Relaxed surfaces of Ti3RuO8 (Immm)

Miller indices refer to the conventional cell with roughly a = 6.0 Å, b = 6.6 Å, c = 6.6 Å. A slab's termination, or an adsorbate's site, needn't be the most stable one. Unless it was free, the lattice is the bulk crystal's, which may come from another functional.

A (001) slab with N added as an adsorbate (1 N, 32 O, 4 Ru and 12 Ti atoms, net moment 0.2 μB), relaxed in RPBE with the first 34 atoms held:
49
Lattice="5.9825 0 0 0 6.598 0 0 0 27.3532" pbc="T T F"
O 1.505 0 6.05
O 4.477 0 6.05
Ti 0 0 7.093
O 2.991 2.054 7.232
O 2.991 4.544 7.232
Ru 2.991 0 7.257
O 0 2.057 7.252
O 0 4.541 7.252
Ti 1.48 3.299 7.605
Ti 4.503 3.299 7.605
O 1.498 0 8.649
O 4.485 0 8.649
O 1.518 3.299 9.408
O 4.464 3.299 9.408
Ti 1.52 0 10.549
Ti 4.463 0 10.549
O 0 1.3 10.7
O 2.991 1.286 10.701
O 0 5.298 10.7
O 2.991 5.312 10.701
Ru 0 3.299 10.767
Ti 2.991 3.299 10.991
O 1.529 3.299 12.117
O 4.453 3.299 12.117
O 1.462 0 12.734
O 4.52 0 12.734
Ti 0 0 13.859
Ru 2.991 0 14.084
O 0 2.013 14.149
O 0 4.585 14.149
O 2.991 1.999 14.151
O 2.991 4.599 14.151
Ti 1.471 3.299 14.302
Ti 4.511 3.299 14.302
O 1.483 0 15.413
O 4.5 0 15.413
O 1.535 3.301 16.182
O 4.448 3.302 16.183
O 0 1.368 17.298
O 0 5.246 17.338
Ti 1.55 6.546 17.299
Ti 4.433 6.546 17.299
Ru 0 3.375 17.524
O 2.992 1.223 17.621
O 2.991 5.313 17.615
Ti 2.992 3.244 17.748
N 0 0.599 18.5
O 1.465 3.306 18.763
O 4.518 3.306 18.763

A (001) slab with N added as an adsorbate (1 N, 32 O, 4 Ru and 12 Ti atoms, net moment 2 μB), relaxed in RPBE with the first 34 atoms held:
49
Lattice="5.9825 0 0 0 6.598 0 0 0 27.3532" pbc="T T F"
O 1.505 0 6.05
O 4.477 0 6.05
Ti 0 0 7.093
O 2.991 2.054 7.232
O 2.991 4.544 7.232
Ru 2.991 0 7.257
O 0 2.057 7.252
O 0 4.541 7.252
Ti 1.48 3.299 7.605
Ti 4.503 3.299 7.605
O 1.498 0 8.649
O 4.485 0 8.649
O 1.518 3.299 9.408
O 4.464 3.299 9.408
Ti 1.52 0 10.549
Ti 4.463 0 10.549
O 0 1.3 10.7
O 2.991 1.286 10.701
O 0 5.298 10.7
O 2.991 5.312 10.701
Ru 0 3.299 10.767
Ti 2.991 3.299 10.991
O 1.529 3.299 12.117
O 4.453 3.299 12.117
O 1.462 0 12.734
O 4.52 0 12.734
Ti 0 0 13.859
Ru 2.991 0 14.084
O 0 2.013 14.149
O 0 4.585 14.149
O 2.991 1.999 14.151
O 2.991 4.599 14.151
Ti 1.471 3.299 14.302
Ti 4.511 3.299 14.302
O 1.485 0 15.49
O 4.532 0 15.454
O 1.384 3.299 16.288
O 4.501 3.299 16.297
Ti 4.518 0 17.234
Ti 1.544 0 17.279
Ti 2.805 3.299 17.459
O 3.058 1.265 17.617
O 3.058 5.333 17.617
O 0.048 1.224 17.696
O 0.048 5.374 17.696
Ru 5.952 3.299 17.775
O 1.743 3.299 18.876
N 5.085 3.299 19.296
O 4.775 3.299 20.421

A (001) slab (32 O, 4 Ru and 12 Ti atoms), relaxed in RPBE with the first 34 atoms held:
48
Lattice="5.9825 0 0 0 6.598 0 0 0 27.3532" pbc="T T F"
O 1.505 0 6.05
O 4.477 0 6.05
Ti 0 0 7.093
O 2.991 2.054 7.232
O 2.991 4.544 7.232
Ru 2.991 0 7.257
O 0 2.057 7.252
O 0 4.541 7.252
Ti 1.48 3.299 7.605
Ti 4.503 3.299 7.605
O 1.498 0 8.649
O 4.485 0 8.649
O 1.518 3.299 9.408
O 4.464 3.299 9.408
Ti 1.52 0 10.549
Ti 4.463 0 10.549
O 0 1.3 10.7
O 2.991 1.286 10.701
O 0 5.298 10.7
O 2.991 5.312 10.701
Ru 0 3.299 10.767
Ti 2.991 3.299 10.991
O 1.529 3.299 12.117
O 4.453 3.299 12.117
O 1.462 0 12.734
O 4.52 0 12.734
Ti 0 0 13.859
Ru 2.991 0 14.084
O 0 2.013 14.149
O 0 4.585 14.149
O 2.991 1.999 14.151
O 2.991 4.599 14.151
Ti 1.471 3.299 14.302
Ti 4.511 3.299 14.302
O 1.473 0 15.444
O 4.509 0 15.444
O 1.494 3.301 16.202
O 4.489 3.301 16.202
Ti 1.512 0.002 17.246
Ti 4.471 0.001 17.247
O 0 1.247 17.618
O 2.992 1.243 17.599
Ru 0 3.301 17.593
O 0 5.354 17.62
O 2.991 5.358 17.601
Ti 2.992 3.301 17.756
O 1.486 3.3 18.8
O 4.497 3.3 18.8

A (111) slab (48 O, 6 Ru and 18 Ti atoms), relaxed in r2SCAN:
72
Lattice="8.7953 0 0 4.0247 7.869 0 0 0 25.9948" pbc="T T F"
O 9.478 2.071 7.188
O 6.133 1.893 7.562
Ti 7.913 2.278 7.994
O 9.428 7.102 8.103
O 3.119 3.279 8.199
Ru 2.207 1.651 8.403
O 7.824 4.059 8.503
O 5.419 7.789 8.65
Ti 8.886 5.606 8.919
Ti 5.682 0.881 8.991
O 7.639 0.954 9.238
O 5.294 4.844 9.234
Ti 3.487 4.569 9.492
O 3.771 0.903 9.564
O 10.276 4.766 9.656
O 1.229 2.032 10.018
Ti 0.419 0.113 10.157
O 7.669 6 10.188
Ru 6.688 4.243 10.283
O 3.419 6.405 10.328
O 5.731 2.461 10.419
O 9.703 7.583 10.873
O 3.307 3.623 11.003
Ti 7.789 7.765 11.158
Ti 10.115 3.589 11.323
O 8.214 3.473 11.364
O 5.847 7.472 11.405
O 8.178 0.733 11.833
O 5.736 4.668 11.967
Ru 11.138 6.91 11.979
Ti 4.941 2.97 12.053
O 10.153 5.21 12.304
O 3.805 1.326 12.359
O 1.323 2.474 12.843
O 7.694 6.507 12.813
Ti 8.109 2.208 12.969
Ti 5.828 6.483 13.023
O 3.819 6.217 13.149
O 6.243 2.184 13.18
O 10.132 7.366 13.634
O 3.784 3.481 13.688
Ti 8.997 5.721 13.938
Ru 2.799 1.781 14.013
O 8.201 4.023 14.025
O 1.735 0.089 14.16
O 8.09 1.219 14.588
O 5.723 5.218 14.628
Ti 3.822 5.102 14.669
Ti 6.148 0.926 14.833
O 10.631 5.067 14.989
O 4.234 1.108 15.12
O 8.206 6.23 15.573
O 1.723 2.286 15.665
Ru 7.249 4.448 15.709
Ti 0.698 0.709 15.835
O 6.268 2.692 15.804
O 3.911 6.66 15.973
O 3.661 3.925 16.337
O 10.166 7.789 16.428
Ti 10.45 4.121 16.5
O 8.643 3.847 16.758
O 6.298 7.737 16.755
Ti 8.255 7.81 17
Ti 5.051 3.086 17.073
O 8.518 0.902 17.343
O 6.113 4.633 17.489
Ru 11.73 7.04 17.589
O 10.819 5.411 17.794
O 4.508 1.59 17.888
Ti 6.024 6.414 17.999
O 7.805 6.799 18.43
O 4.459 6.62 18.804

A (211) slab (80 O, 10 Ru and 30 Ti atoms), relaxed in r2SCAN with the first 40 atoms held:
120
Lattice="9.2021 0 0 -0.0829 10.9577 0 0 0 26.2681" pbc="T T F"
O 7.805 2.047 11.401
O 3.226 2.065 11.39
O 3.675 4.832 11.424
O 8.276 4.785 11.35
O 3.184 7.544 11.39
O 7.764 7.526 11.401
O 3.634 10.311 11.424
O 8.235 10.263 11.35
O 0.926 3.244 12.346
O 0.884 8.723 12.346
O 1.417 0.532 12.38
O 6.039 0.55 12.369
O 5.527 3.292 12.42
O 1.375 6.011 12.38
O 5.998 6.029 12.369
O 5.485 8.77 12.42
Ti 6.922 2.094 13.114
Ru 0 4.846 13.134
Ti 4.601 4.846 13.134
Ti 6.881 7.572 13.114
Ru -0.041 10.325 13.134
Ti 4.56 10.325 13.134
Ti 2.321 2.119 13.154
Ti 2.28 7.598 13.154
O 3.717 0.921 13.848
O 3.675 6.4 13.848
O 8.318 0.969 13.922
O 3.204 3.662 13.899
O 7.827 3.68 13.888
O 8.276 6.447 13.922
O 3.163 9.141 13.899
O 7.785 9.159 13.888
O 5.527 4.859 14.844
O 5.485 10.338 14.844
O 6.018 2.148 14.879
O 1.438 2.166 14.867
O 0.926 4.907 14.918
O 1.397 7.645 14.867
O 5.976 7.626 14.879
O 0.884 10.386 14.918
O 0.993 0.046 7.415
O 1.335 2.777 7.44
O 5.956 2.851 7.435
O 0.951 5.525 7.415
O 1.293 8.256 7.44
O 5.915 8.33 7.435
O 5.559 0.125 7.456
O 5.517 5.604 7.456
Ru 0.143 1.574 8.2
Ti 2.066 4.311 8.233
Ti 6.63 4.336 8.191
Ru 0.102 7.052 8.2
Ti 2.025 9.79 8.233
Ti 6.588 9.815 8.191
Ti 4.812 1.617 8.26
Ti 4.77 7.095 8.26
O 3.667 3.191 8.805
O 3.626 8.669 8.805
O 7.835 0.445 8.9
O 3.207 0.457 8.897
O 8.286 3.258 8.908
O 3.166 5.936 8.897
O 7.793 5.924 8.9
O 8.244 8.737 8.908
O 5.554 1.641 9.91
O 0.903 1.651 9.949
O 1.39 4.407 9.919
O 5.949 4.41 9.91
O 0.862 7.13 9.949
O 5.513 7.119 9.91
O 1.349 9.886 9.919
O 5.907 9.889 9.91
Ti 2.437 0.498 10.583
Ru 4.563 3.235 10.628
Ti 9.131 3.23 10.575
Ti 2.396 5.977 10.583
Ru 4.521 8.714 10.628
Ti 9.09 8.709 10.575
Ti 7.036 0.502 10.652
Ti 6.995 5.981 10.652
Ru 4.681 0.977 15.64
Ti 2.207 3.711 15.616
Ru 4.639 6.456 15.64
Ti 2.166 9.19 15.616
Ti 0.112 0.982 15.693
Ti 6.807 3.715 15.685
Ti 0.071 6.461 15.693
Ti 6.765 9.194 15.685
O 8.34 2.561 16.319
O 7.812 5.284 16.349
O 8.299 8.04 16.319
O 7.77 10.763 16.349
O 3.69 2.572 16.358
O 3.253 5.282 16.358
O 3.648 8.051 16.358
O 3.212 10.76 16.358
O 0.958 0.954 17.36
O 1.409 3.767 17.368
O 6.036 3.756 17.371
O 0.916 6.433 17.36
O 1.368 9.246 17.368
O 5.995 9.235 17.371
O 5.576 1.022 17.463
O 5.535 6.501 17.463
Ti 4.432 2.596 18.008
Ti 7.136 5.381 18.036
Ti 4.39 8.075 18.008
Ti 7.095 10.859 18.036
Ru 9.1 2.639 18.068
Ti 2.572 5.356 18.078
Ru 9.059 8.118 18.068
Ti 2.531 10.835 18.078
O 3.288 1.361 18.834
O 7.909 1.436 18.828
O 3.685 4.088 18.812
O 3.246 6.84 18.834
O 7.867 6.914 18.828
O 3.643 9.567 18.812
O 8.251 4.167 18.854
O 8.21 9.645 18.854

A (101) slab (48 O, 6 Ru and 18 Ti atoms), relaxed in r2SCAN:
72
Lattice="6.4775 0 0 0 8.8385 0 0 0 28.4097" pbc="T T F"
O 3.239 0.647 7.445
O 1.354 7.341 7.666
O 5.124 7.341 7.666
O 3.239 5.465 7.767
Ru 3.239 7.481 7.763
Ti 0 6.649 8.671
Ti 3.239 1.578 8.95
Ti 3.239 5.224 9.499
O 0 2.674 9.574
O 1.24 5.261 9.624
O 5.237 5.261 9.624
O 3.239 7.22 9.651
O 3.239 3.309 9.805
O 1.938 0.763 9.918
O 4.539 0.763 9.918
O 0 7.813 10.073
Ti 0 0.971 10.168
Ti 0 4.283 10.557
Ti 3.239 8.592 11.141
O 3.239 5.204 11.668
O 0 0.802 11.947
Ru 3.239 3.232 11.926
O 1.294 3.235 11.961
O 5.184 3.235 11.961
Ru 0 7.602 12.089
O 1.942 7.61 12.056
O 4.535 7.61 12.056
O 0 5.611 12.184
O 3.239 1.253 12.278
Ti 0 2.463 13.129
Ti 3.239 6.39 13.101
O 3.239 3.169 13.911
Ti 0 5.741 14.091
O 0 7.604 14.075
O 1.273 1.326 14.236
O 5.205 1.326 14.236
O 1.966 5.572 14.175
O 4.512 5.572 14.175
Ti 3.239 1.157 14.32
O 3.239 8.133 14.337
O 0 3.729 14.5
Ti 0 0.508 15.31
Ti 3.239 4.435 15.283
O 0 5.645 16.134
O 3.239 1.286 16.227
Ru 3.239 8.135 16.323
O 1.297 8.126 16.355
O 5.181 8.126 16.355
Ru 0 3.666 16.485
O 1.945 3.663 16.45
O 4.532 3.663 16.45
O 3.239 6.096 16.465
O 0 1.694 16.744
Ti 0 7.144 17.271
Ti 3.239 2.615 17.855
Ti 3.239 5.927 18.244
O 3.239 7.923 18.339
O 1.3 6.135 18.493
O 5.177 6.135 18.493
O 0 3.589 18.607
O 1.999 1.637 18.788
O 4.479 1.637 18.788
O 3.239 4.223 18.837
O 0 8.517 18.76
Ti 0 1.674 18.912
Ti 0 5.32 19.461
Ti 3.239 0.249 19.741
O 0 1.433 20.644
Ru 0 8.255 20.649
O 1.885 8.395 20.746
O 4.593 8.395 20.746
O 0 6.251 20.966

A (121) slab (64 O, 8 Ru and 24 Ti atoms), relaxed in r2SCAN:
96
Lattice="8.8385 0 0 0.8285 10.9266 0 0 0 25.4357" pbc="T T F"
O 0.298 3.449 7.162
O 5.564 3.879 7.414
Ru 7.386 3.517 7.743
O 0.891 5.961 7.844
O 1.453 10.882 7.909
Ti 1.648 4.315 8.239
O 7.451 10.763 8.348
O 2.978 8.071 8.404
O 2.706 2.687 8.579
O 7.154 5.2 8.632
O 3.322 5.31 8.729
O 4.017 10.838 8.799
Ti 5.19 4.98 8.9
Ti 2.53 9.717 8.95
Ti 8.239 0.43 9.123
O 7.323 2.293 9.142
O 7.664 7.75 9.138
Ti 5.89 10.79 9.213
Ti 8.727 6.241 9.302
O 5.189 6.776 9.702
O 0.756 4.416 9.812
O 4.829 1.466 9.997
Ru 2.824 1.599 10.018
Ru 3.208 6.965 9.955
O 0.976 9.88 10.019
O 0.781 1.644 10.184
O 5.274 3.979 10.409
O 1.251 7.139 10.351
O 5.758 9.486 10.443
Ti 6.636 7.722 10.594
Ti 6.392 2.335 10.933
O 3.112 8.769 10.897
O 7.116 0.621 11.069
O 7.604 6.142 11.128
Ti 0.878 3.129 11.305
O 2.761 3.129 11.294
O 7.77 3.397 11.636
Ti 1.093 8.669 11.557
O 8.06 8.733 11.642
O 2.825 0.322 11.686
O 3.306 5.848 11.671
Ti 4.275 4.145 12.152
Ti 4.676 9.588 12.175
O 5.438 7.881 12.341
O 5.247 2.518 12.469
O 0.847 4.866 12.53
O 1.199 10.305 12.602
Ru 7.709 5.087 12.709
Ru 8.032 10.413 12.724
O 5.705 5.195 12.832
O 6.056 10.634 12.904
O 0.828 2.055 12.965
O 1.466 7.62 13.093
Ti 1.799 0.428 13.281
Ti 2.227 5.912 13.258
O 3.25 4.252 13.748
O 7.143 1.176 13.798
O 7.682 6.768 13.791
O 3.598 9.653 13.763
Ti 5.811 6.831 13.875
O 3.314 1.445 14.14
Ti 5.196 1.444 14.127
O 8.138 9.358 14.305
O 7.799 3.953 14.366
Ti 8.521 2.239 14.5
O 3.791 6.732 14.537
Ti 9.107 7.779 14.839
O 0.801 0.594 15.025
O 1.145 6.014 14.991
O 5.652 8.361 15.082
O 5.294 2.929 15.249
Ru 3.251 2.975 15.415
O 1.246 3.107 15.437
O 5.927 5.62 15.415
Ru 3.696 8.535 15.479
O 5.319 0.158 15.622
O 1.715 8.724 15.732
Ti 7.015 9.259 16.131
Ti 1.012 4.71 16.22
O 7.591 2.28 16.292
Ti 6.674 4.143 16.31
O 8.078 7.751 16.295
Ti 4.373 5.784 16.482
Ti 1.713 10.521 16.534
O 2.885 4.663 16.634
O 3.582 10.19 16.705
O 8.588 10.3 16.801
O 3.37 1.887 16.855
O 3.926 7.429 17.029
O 8.29 4.737 17.085
Ti 4.428 0.259 17.194
O 5.449 4.619 17.524
O 6.013 9.54 17.589
Ru 7.527 1.056 17.69
O 0.51 0.694 18.02
O 5.777 1.126 18.271

A (201) slab (64 O, 8 Ru and 24 Ti atoms), relaxed in r2SCAN:
96
Lattice="6.4775 0 0 0 14.3626 0 0 0 25.8843" pbc="T T F"
O 3.239 2.58 7.417
O 3.239 9.666 7.488
O 1.395 7.6 8.134
O 5.082 7.6 8.134
O 1.371 0.589 8.173
O 5.107 0.589 8.173
Ru 3.239 0.791 8.253
Ti 3.239 7.948 8.339
Ti 3.239 11.162 8.506
Ti 3.239 3.998 8.565
O 0 12.391 8.733
O 0 5.142 8.778
O 3.239 5.878 8.836
O 3.239 13.093 8.851
Ti 0 7.027 9.097
Ti 0 0.043 9.241
Ru 0 10.828 9.628
O 1.951 3.443 9.699
O 4.526 3.443 9.699
O 1.981 10.711 9.686
O 4.497 10.711 9.686
Ti 0 3.646 9.8
O 3.239 1.11 10.147
O 3.239 8.334 10.116
O 0 1.694 10.306
O 0 8.907 10.354
Ti 3.239 13.625 10.697
Ru 3.239 6.434 10.841
O 1.287 13.664 10.823
O 5.191 13.664 10.823
O 1.304 6.473 10.873
O 5.174 6.473 10.873
Ti 3.239 2.877 11.185
Ti 3.239 10.065 11.2
O 0 4.102 11.53
O 0 11.22 11.506
O 3.239 11.926 11.708
O 3.239 4.661 11.755
Ti 0 6.035 12.135
Ti 0 9.371 12.14
Ti 0 13.241 12.064
Ru 0 2.194 12.266
O 1.942 2.214 12.335
O 4.536 2.214 12.335
O 1.964 9.398 12.332
O 4.513 9.398 12.332
O 3.239 14.223 12.744
O 3.239 6.988 12.786
O 0 0.435 13.145
O 0 7.67 13.103
O 1.275 5.261 13.557
O 5.203 5.261 13.557
O 1.297 12.444 13.554
O 5.181 12.444 13.554
Ru 3.239 12.465 13.623
Ti 3.239 5.287 13.749
Ti 3.239 1.417 13.824
Ti 3.239 8.623 13.753
O 0 9.997 14.133
O 0 2.733 14.18
O 3.239 3.438 14.383
O 3.239 10.556 14.358
Ti 0 4.593 14.688
Ti 0 11.781 14.704
Ru 0 8.225 15.048
O 1.935 8.186 15.016
O 4.542 8.186 15.016
O 1.952 0.994 15.065
O 4.526 0.994 15.065
Ti 0 1.033 15.191
O 3.239 5.751 15.534
O 3.239 12.963 15.583
O 0 13.548 15.742
O 0 6.325 15.773
Ti 3.239 11.013 16.088
O 1.258 3.947 16.203
O 5.22 3.947 16.203
O 1.287 11.215 16.19
O 5.19 11.215 16.19
Ru 3.239 3.83 16.261
Ti 3.239 0.252 16.647
Ti 3.239 7.632 16.791
O 0 1.565 17.036
O 0 8.781 17.053
O 3.239 9.517 17.111
O 3.239 2.267 17.156
Ti 0 10.66 17.323
Ti 0 3.495 17.382
Ti 0 6.71 17.549
Ru 0 13.866 17.636
O 1.868 14.069 17.716
O 4.609 14.069 17.716
O 1.844 7.058 17.755
O 4.634 7.058 17.755
O 0 4.992 18.4
O 0 12.078 18.472

A (210) slab (64 O, 8 Ru and 24 Ti atoms), relaxed in r2SCAN:
96
Lattice="6.5362 0 0 0 14.2559 0 0 0 25.8182" pbc="T T F"
O 0 2.973 7.404
O 0 9.944 7.456
O 1.822 12.068 8.118
O 4.715 12.068 8.118
O 1.89 4.885 8.248
O 4.646 4.885 8.248
Ru 0 1.381 8.342
Ti 0 11.621 8.259
Ti 0 4.632 8.377
Ti 0 8.482 8.567
O 3.268 0.206 8.665
O 3.268 7.262 8.687
O 0 6.62 8.878
O 0 13.805 8.966
Ti 3.268 12.562 9.114
Ru 3.268 5.455 9.358
Ti 3.268 1.676 9.644
O 1.306 1.96 9.585
O 5.23 1.96 9.585
O 1.378 9.004 9.606
O 5.158 9.004 9.606
Ti 3.268 8.747 9.752
O 0 4.279 10.134
O 0 11.413 10.092
O 3.268 3.637 10.321
O 3.268 10.715 10.256
O 1.991 6.087 10.836
O 4.546 6.087 10.836
O 1.992 13.155 10.805
O 4.545 13.155 10.805
Ti 0 13.292 10.779
Ti 0 6.163 10.894
Ru 0 9.644 10.972
Ti 0 2.513 11.127
O 3.268 1.31 11.42
O 3.268 8.492 11.521
O 0 0.706 11.709
O 0 7.815 11.701
Ti 3.268 10.416 12.066
Ti 3.268 3.278 12.168
Ru 3.268 13.75 12.151
O 1.344 3.091 12.263
O 5.193 3.091 12.263
Ti 3.268 6.622 12.27
O 1.338 10.309 12.31
O 5.198 10.309 12.31
O 0 5.473 12.714
O 0 12.648 12.74
O 3.268 4.874 13.077
O 3.268 12.048 13.103
O 1.93 7.212 13.507
O 4.606 7.212 13.507
Ti 0 10.899 13.547
O 1.924 0.175 13.554
O 4.612 0.175 13.554
Ti 0 14.243 13.649
Ru 0 3.771 13.666
Ti 0 7.105 13.751
O 3.268 2.56 14.108
O 3.268 9.707 14.116
O 0 9.029 14.296
O 0 1.955 14.398
Ti 3.268 0.753 14.69
Ru 3.268 7.878 14.845
Ti 3.268 11.359 14.923
Ti 3.268 4.23 15.038
O 1.276 4.366 15.012
O 5.26 4.366 15.012
O 1.277 11.434 14.981
O 5.259 11.434 14.981
O 0 13.885 15.496
O 0 6.806 15.561
O 3.268 6.109 15.725
O 3.268 13.243 15.683
Ti 0 8.775 16.065
O 1.962 1.305 16.232
O 4.574 1.305 16.232
Ti 0 1.59 16.173
O 1.89 8.517 16.211
O 4.647 8.517 16.211
Ru 0 12.067 16.459
Ti 0 4.959 16.703
O 3.268 3.716 16.851
O 3.268 10.902 16.939
O 0 10.259 17.13
O 0 3.06 17.152
Ti 3.268 9.039 17.25
Ti 3.268 12.89 17.439
Ru 3.268 1.884 17.475
Ti 3.268 5.9 17.558
O 1.378 12.636 17.569
O 5.159 12.636 17.569
O 1.446 5.453 17.699
O 5.09 5.453 17.699
O 3.268 0.292 18.413
O 3.268 7.578 18.361

A (121) slab (64 O, 8 Ru and 24 Ti atoms), relaxed in r2SCAN:
96
Lattice="8.8385 0 0 0.8285 10.9266 0 0 0 27.1535" pbc="T T F"
O 0.438 0.159 7.237
O 3.063 8.291 7.903
O 7.442 10.619 8.016
Ti 2.454 9.969 8.096
O 3.153 0.089 8.318
Ti 8.158 0.607 8.633
O 7.345 2.27 8.561
Ti 5.861 10.79 8.81
O 5.207 7.067 9.39
O 4.835 1.534 9.499
Ru 3.348 7.218 9.535
O 1.271 10.055 9.472
O 0.911 1.866 9.666
Ru 2.842 1.513 9.817
O 1.43 7.266 9.754
O 5.378 4.13 9.899
Ti 6.448 2.608 10.087
O 5.711 9.537 10.058
Ti 6.576 7.676 10.51
O 7.224 0.719 10.577
O 2.77 3.246 10.711
O 7.548 6.207 10.823
O 3.24 8.644 10.82
Ti 1.142 8.653 10.869
O 8.12 8.872 10.946
O 7.85 3.495 11.014
O 2.848 0.357 11.209
Ti 0.877 3.106 11.163
O 3.352 5.888 11.185
Ti 4.431 4.246 11.392
Ti 4.688 9.545 11.788
O 5.292 2.579 11.884
O 0.852 4.867 12.015
O 5.632 7.938 12.051
O 1.236 10.307 12.12
Ru 8.092 10.575 12.123
Ru 7.71 5.055 12.304
O 6.1 10.7 12.403
O 5.687 5.221 12.486
O 1.266 7.56 12.504
O 0.846 2.061 12.615
Ti 2.375 5.862 12.775
Ti 1.713 0.368 13.085
O 3.189 4.277 13.288
O 7.197 1.171 13.386
Ti 5.228 1.493 13.359
O 3.653 9.728 13.354
O 7.599 6.641 13.541
O 3.312 1.477 13.608
Ti 5.683 6.625 13.79
O 3.714 6.946 13.764
O 8.085 9.316 13.796
O 7.721 3.841 13.862
Ti 9.197 7.75 14.065
Ti 8.535 2.255 14.375
O 1.226 6.057 14.534
O 0.805 0.558 14.646
O 5.224 2.896 14.664
O 5.639 8.344 14.747
Ru 3.201 3.062 14.846
Ru 3.647 8.469 15.027
O 1.664 8.737 15.03
O 5.278 0.18 15.099
O 1.22 3.251 15.135
O 5.619 5.539 15.266
Ti 7.052 9.499 15.362
Ti 6.48 3.872 15.758
O 8.062 7.761 15.941
O 7.559 2.23 15.965
Ti 1.195 5.012 15.986
O 3.061 4.623 16.136
O 3.619 10.172 16.204
O 3.362 1.911 16.327
Ti 1.758 10.392 16.281
O 8.499 10.4 16.33
O 8.141 4.872 16.438
Ti 4.334 0.442 16.64
O 3.687 7.399 16.572
Ti 4.462 5.509 17.063
O 6.027 9.507 17.092
O 5.533 3.988 17.251
Ru 8.069 6.604 17.333
O 0.643 0.851 17.396
O 1.16 6.251 17.484
Ru 7.563 0.9 17.615
O 6.076 6.584 17.651
O 1.63 8.989 17.677
O 5.704 1.05 17.76
Ti 5.877 8.254 18.34
Ti 2.752 7.511 18.516
O 3.565 5.848 18.589
O 7.757 8.029 18.831
O 4.296 8.425 19.133
Ti 9.285 9.075 19.053
O 8.676 10.753 19.248
O 1.633 7.959 19.912

A (112) slab (64 O, 8 Ru and 24 Ti atoms), relaxed in r2SCAN:
96
Lattice="8.7953 0 0 -0.7458 10.9326 0 0 0 25.9969" pbc="T T F"
O 7.722 2.576 7.297
O 0.633 5.461 7.917
O 5.086 2.967 8.025
O 4.734 8.378 7.993
Ti 0.068 3.736 8.114
O 1.362 8.134 8.274
O 1.576 2.682 8.458
O 5.761 0.47 8.716
Ti 3.521 2.857 8.78
O 5.418 5.906 8.755
Ti 3.139 8.325 8.804
Ru 6.68 2.111 8.858
Ru 6.24 7.612 9.002
Ti 0.906 6.691 9.279
O 7.196 9.204 9.329
O 7.753 3.747 9.517
O 3.25 1.263 9.601
O 2.875 6.683 9.561
O 8.287 1.044 9.712
O 7.828 6.555 9.873
Ti 1.32 1.336 9.999
O 3.473 4.159 10.036
O 3.094 9.656 10.054
Ti 4.928 0.379 10.345
Ti 4.517 5.805 10.333
O 5.675 2.063 10.691
O 5.289 7.535 10.692
O 0.95 5.093 10.789
Ti 7.359 10.289 10.758
O 0.555 10.562 10.8
Ti 7.84 5.09 11.081
O 5.887 4.801 11.214
O 1.007 7.875 11.168
O 5.497 10.258 11.212
O 1.344 2.426 11.397
Ru 2.356 4.151 11.723
Ru 1.999 9.527 11.736
O 3.724 0.308 12.072
O 3.409 5.785 12.078
O 7.353 8.837 12.095
O 7.696 3.394 12.239
Ti 5.838 3.274 12.361
O 3.794 3.06 12.53
O 3.453 8.532 12.517
Ti 5.492 8.728 12.455
O 8.212 0.678 12.567
O 7.873 6.15 12.624
Ti 0.173 7.908 12.812
Ti 0.196 2.257 13.183
O 1.29 4.016 13.371
O 0.952 9.488 13.428
Ti 3.672 1.437 13.541
O 5.711 1.633 13.478
O 5.37 7.105 13.466
Ti 3.326 6.891 13.635
O 1.468 6.771 13.756
O 1.811 1.328 13.901
O 5.754 4.381 13.917
O 5.441 9.857 13.924
Ru 7.165 0.638 14.26
Ru 6.808 6.014 14.273
O 7.82 7.74 14.599
O 8.157 2.29 14.828
O 3.277 5.364 14.781
O 2.921 10.84 14.784
Ti 1.324 5.076 14.915
O 8.214 5.072 15.206
O 7.863 10.535 15.195
Ti 1.058 10.809 15.237
O 3.877 2.629 15.303
O 3.488 8.102 15.304
Ti 4.648 4.361 15.662
Ti 4.236 9.785 15.651
O 6.07 0.508 15.941
O 5.691 6.007 15.959
Ti 7.844 8.829 15.997
O 1.336 3.61 16.122
O 0.877 9.121 16.284
O 6.289 3.483 16.434
O 5.914 8.902 16.395
O 1.41 6.418 16.478
O 1.968 0.961 16.666
Ti 8.258 3.474 16.717
Ru 2.925 2.553 16.993
Ru 2.484 8.053 17.137
Ti 6.024 1.841 17.19
O 3.746 4.259 17.24
Ti 5.643 7.308 17.216
O 3.403 9.694 17.28
O 7.588 7.483 17.539
O 7.801 2.031 17.721
Ti 0.301 6.429 17.882
O 4.429 1.787 18.003
O 4.078 7.198 17.97
O -0.263 4.703 18.079
O 1.442 7.588 18.699

A (011) slab (48 O, 6 Ru and 18 Ti atoms), relaxed in r2SCAN with the first 32 atoms held:
72
Lattice="5.9497 0 0 0 9.2021 0 0 0 28.0321" pbc="T T F"
O 1.444 3.551 11.48
O 4.506 3.551 11.48
O 1.531 8.152 11.48
O 4.418 8.152 11.48
O 0 1.251 11.951
O 2.975 1.272 11.972
O 0 5.873 11.972
O 2.975 5.852 11.951
Ti 1.511 2.155 12.863
Ti 4.439 2.155 12.863
Ti 1.464 6.756 12.863
Ti 4.486 6.756 12.863
O 2.975 3.038 13.754
O 0 3.06 13.776
O 0 7.639 13.754
O 2.975 7.661 13.776
O 1.444 0.76 14.247
O 4.506 0.76 14.247
O 1.531 5.361 14.247
O 4.418 5.361 14.247
Ru 0 4.435 15.164
Ti 2.975 4.435 15.164
Ti 0 9.036 15.164
Ru 2.975 9.036 15.164
O 1.531 3.51 16.081
O 4.418 3.51 16.081
O 1.444 8.111 16.081
O 4.506 8.111 16.081
O 0 1.231 16.573
O 2.975 1.21 16.552
O 0 5.811 16.552
O 2.975 5.832 16.573
O 0 1.529 7.335
O 2.975 1.656 7.308
O 2.975 6.13 7.335
O 0 6.257 7.308
Ti 1.474 2.072 8.289
Ti 4.476 2.072 8.289
Ti 1.501 6.673 8.289
Ti 4.449 6.673 8.289
O 0 3.239 9.082
O 2.975 3.244 9.137
O 0 7.845 9.137
O 2.975 7.84 9.082
O 1.522 0.849 9.649
O 4.428 0.849 9.649
O 1.453 5.45 9.649
O 4.496 5.45 9.649
Ru 2.975 4.484 10.545
Ru 0 9.085 10.545
Ti 0 4.381 10.564
Ti 2.975 8.982 10.564
Ti 1.486 2.085 17.455
Ti 4.463 2.085 17.455
Ti 1.489 6.686 17.455
Ti 4.461 6.686 17.455
O 2.975 3.068 18.347
O 0 7.669 18.347
O 0 3.004 18.363
O 2.975 7.605 18.363
O 1.538 0.804 18.881
O 4.412 0.804 18.881
O 1.437 5.405 18.881
O 4.513 5.405 18.881
Ti 0 4.271 19.685
Ti 2.975 8.872 19.685
Ru 2.975 4.371 19.77
Ru 0 8.972 19.77
O 1.465 3.75 20.708
O 4.485 3.75 20.708
O 1.51 8.351 20.708
O 4.44 8.351 20.708
